Relaxed crystal structures

Na5LiAs2 (P-6m2), relaxed in PBE:
{"group": "P-6m2", "cell": {"a": 4.916, "c": 9.116}, "sites": [["Li", "1a", 0, 0, 0], ["Na", "1b", 0, 0, 0.5], ["As", "1c", "1/3", "2/3", 0], ["As", "1f", "2/3", "1/3", 0.5], ["Na", "2h", "1/3", "2/3", 0.3317], ["Na", "2i", "2/3", "1/3", 0.1664]]}

Na7LiTe (P4/nmm), relaxed in PBE:
{"group": "P4/nmm", "origin": 2, "cell": {"a": 4.427, "c": 31.222}, "sites": [["Li", "2a", 0.75, 0.25, 0], ["Te", "2c", 0.25, 0.25, 0.0548], ["Na", "2c", 0.25, 0.25, 0.9154], ["Na", "2c", 0.25, 0.25, 0.1583], ["Na", "2c", 0.25, 0.25, 0.7798], ["Na", "2c", 0.25, 0.25, 0.283], ["Na", "2c", 0.25, 0.25, 0.6552], ["Na", "2c", 0.25, 0.25, 0.407], ["Na", "2c", 0.25, 0.25, 0.5313]]}

Na5LiAs (P4/nmm), relaxed in PBE:
{"group": "P4/nmm", "origin": 2, "cell": {"a": 4.242, "c": 23.751}, "sites": [["Li", "2a", 0.75, 0.25, 0], ["As", "2c", 0.25, 0.25, 0.0684], ["Na", "2c", 0.25, 0.25, 0.9058], ["Na", "2c", 0.25, 0.25, 0.1888], ["Na", "2c", 0.25, 0.25, 0.714], ["Na", "2c", 0.25, 0.25, 0.3703], ["Na", "2c", 0.25, 0.25, 0.5427]]}

Na3Ge (P63/mmc), relaxed in PBE:
{"group": "P6_3/mmc", "cell": {"a": 5.216, "c": 9.472}, "sites": [["Na", "2b", 0, 0, 0.25], ["Na", "4f", "1/3", "2/3", 0.5778], ["Ge", "2c", "1/3", "2/3", 0.25]]}
